Relaxed structures: Im-3m Cr(110) on P-4m2 AlInAs2(100) [zincblende (110)]

2 cells of Cr(110) on 1 of AlInAs2(100), with [1-10] along [010]; the film is strained by −0.1% and −0.8% in the plane and +0.5% along its normal. The learned potential PET-MAD placed the film on the substrate, for up to three pairs of terminations. DFT then relaxed up to 6 Å on each side of the interface, with the rest of the substrate held and the rest of the film rigid, and the same atoms of each slab alone.

The interface (6 Al, 12 As, 24 Cr and 6 In atoms), relaxed in r2SCAN+rVV10:
48
Lattice="4.1398 0 0 0 5.8982 0 0 0 50.4" pbc="T T F"
As 2.068 4.077 7.409
In 4.138 5.458 8.064
Al 2.072 2.947 9.591
As 0.001 1.599 9.655
As 2.074 4.267 11.713
In 0.004 5.884 11.751
As 0 1.601 13.797
Al 2.07 2.949 13.797
In 0 0 15.866
As 2.07 4.297 15.866
As 0 1.601 17.936
Al 2.07 2.949 17.936
In 0 0 20.006
As 2.07 4.297 20.006
As 0 1.601 22.076
Al 2.07 2.949 22.076
In 0 0 24.146
As 2.07 4.297 24.146
As 4.136 1.589 26.234
Al 2.066 2.93 26.195
As 2.062 4.291 28.239
In 4.132 5.88 28.308
Al 2.058 3.217 30.425
As 4.128 1.474 30.493
Cr 2.054 1.498 32.429
Cr 4.124 0.045 32.545
Cr 4.124 3.091 32.468
Cr 2.054 4.499 32.625
Cr 2.054 0.071 34.622
Cr 4.124 1.542 34.575
Cr 2.054 3.009 34.591
Cr 4.124 4.49 34.634
Cr 4.124 0.07 36.699
Cr 2.054 1.543 36.688
Cr 4.124 3.014 36.691
Cr 2.054 4.489 36.703
Cr 2.054 0.067 38.784
Cr 4.124 1.542 38.784
Cr 2.054 3.016 38.784
Cr 4.124 4.491 38.784
Cr 4.124 0.067 40.88
Cr 2.054 1.542 40.88
Cr 4.124 3.016 40.88
Cr 2.054 4.491 40.88
Cr 2.054 0.067 42.977
Cr 4.124 1.542 42.977
Cr 2.054 3.016 42.977
Cr 4.124 4.491 42.977

The slab of P-4m2 AlInAs2(100) [zincblende (110)] alone (6 Al, 12 As and 6 In atoms), relaxed in r2SCAN+rVV10:
24
Lattice="4.1398 0 0 0 5.8982 0 0 0 38.4" pbc="T T F"
As 2.068 4.077 7.585
In 4.138 5.458 8.239
As 0.001 1.599 9.831
Al 2.072 2.947 9.767
As 2.074 4.267 11.888
In 0.004 5.884 11.927
As 0 1.601 13.972
Al 2.07 2.949 13.972
In 0 0 16.042
As 2.07 4.297 16.042
As 0 1.601 18.112
Al 2.07 2.949 18.112
In 0 0 20.182
As 2.07 4.297 20.182
As 0 1.601 22.252
Al 2.07 2.949 22.252
In 0 0 24.322
As 2.07 4.297 24.322
As 4.138 1.569 26.431
Al 2.068 2.936 26.364
As 2.067 4.323 28.416
In 4.136 0.031 28.6
Al 2.066 2.537 30.071
As 4.136 1.46 30.839

The strained slab of Im-3m Cr(110) alone (24 Cr atoms), relaxed in r2SCAN+rVV10:
24
Lattice="4.1398 0 0 0 5.8982 0 0 0 24" pbc="T T F"
Cr 4.123 0.074 6.759
Cr 2.053 1.549 6.759
Cr 4.123 3.023 6.759
Cr 2.053 4.498 6.759
Cr 2.053 0.074 8.855
Cr 4.123 1.549 8.855
Cr 2.053 3.023 8.855
Cr 4.123 4.498 8.855
Cr 4.123 0.074 10.952
Cr 2.053 1.549 10.952
Cr 4.123 3.023 10.952
Cr 2.053 4.498 10.952
Cr 2.053 0.074 13.048
Cr 4.123 1.549 13.048
Cr 2.053 3.023 13.048
Cr 4.123 4.498 13.048
Cr 4.123 0.074 15.145
Cr 2.053 1.549 15.145
Cr 4.123 3.023 15.145
Cr 2.053 4.498 15.145
Cr 2.053 0.074 17.241
Cr 4.123 1.549 17.241
Cr 2.053 3.023 17.241
Cr 4.123 4.498 17.241

The interface (6 Al, 12 As, 24 Cr and 6 In atoms), relaxed in r2SCAN+rVV10:
48
Lattice="4.1398 0 0 0 5.8982 0 0 0 50.4" pbc="T T F"
As 4.136 1.471 7.308
Al 2.066 2.555 8.051
In 0.002 0.035 9.54
As 2.07 4.321 9.718
As 0 1.577 11.705
Al 2.07 2.933 11.76
In 0 0 13.803
As 2.07 4.297 13.803
As 0 1.601 15.873
Al 2.07 2.949 15.873
In 0 0 17.943
As 2.07 4.297 17.943
As 0 1.601 20.013
Al 2.07 2.949 20.013
In 0 0 22.083
As 2.07 4.297 22.083
As 0 1.601 24.153
Al 2.07 2.949 24.153
As 2.071 4.293 26.236
In 0.001 5.881 26.204
As 0 1.618 28.239
Al 2.07 2.96 28.324
In 0.002 0.201 30.385
As 2.072 4.124 30.52
Cr 0.008 4.249 32.507
Cr 2.079 2.793 32.634
Cr 2.078 5.821 32.559
Cr 0.009 1.363 32.764
Cr 2.079 1.347 34.736
Cr 0.009 2.833 34.723
Cr 2.079 4.297 34.669
Cr 0.009 5.762 34.693
Cr 0.009 1.35 36.804
Cr 2.079 2.829 36.798
Cr 0.009 4.302 36.788
Cr 2.079 5.773 36.791
Cr 2.079 1.352 38.884
Cr 0.009 2.826 38.884
Cr 2.079 4.301 38.884
Cr 0.009 5.776 38.884
Cr 0.009 1.352 40.98
Cr 2.079 2.826 40.98
Cr 0.009 4.301 40.98
Cr 2.079 5.776 40.98
Cr 2.079 1.352 43.076
Cr 0.009 2.826 43.076
Cr 2.079 4.301 43.076
Cr 0.009 5.776 43.076

The slab of P-4m2 AlInAs2(100) [zincblende (110)] alone (6 Al, 12 As and 6 In atoms), relaxed in r2SCAN+rVV10:
24
Lattice="4.1398 0 0 0 5.8982 0 0 0 38.4" pbc="T T F"
As 4.136 1.471 7.583
Al 2.066 2.555 8.326
In 0.002 0.035 9.814
As 2.07 4.321 9.993
As 0 1.577 11.98
Al 2.07 2.933 12.035
In 0 0 14.078
As 2.07 4.297 14.078
As 0 1.601 16.148
Al 2.07 2.949 16.148
In 0 0 18.218
As 2.07 4.297 18.218
As 0 1.601 20.288
Al 2.07 2.949 20.288
In 0 0 22.358
As 2.07 4.297 22.358
As 0 1.601 24.428
Al 2.07 2.949 24.428
As 2.072 4.263 26.512
In 0.003 5.882 26.47
As 4.136 1.593 28.569
Al 2.066 2.942 28.634
In 4.132 5.447 30.149
As 2.063 4.071 30.817
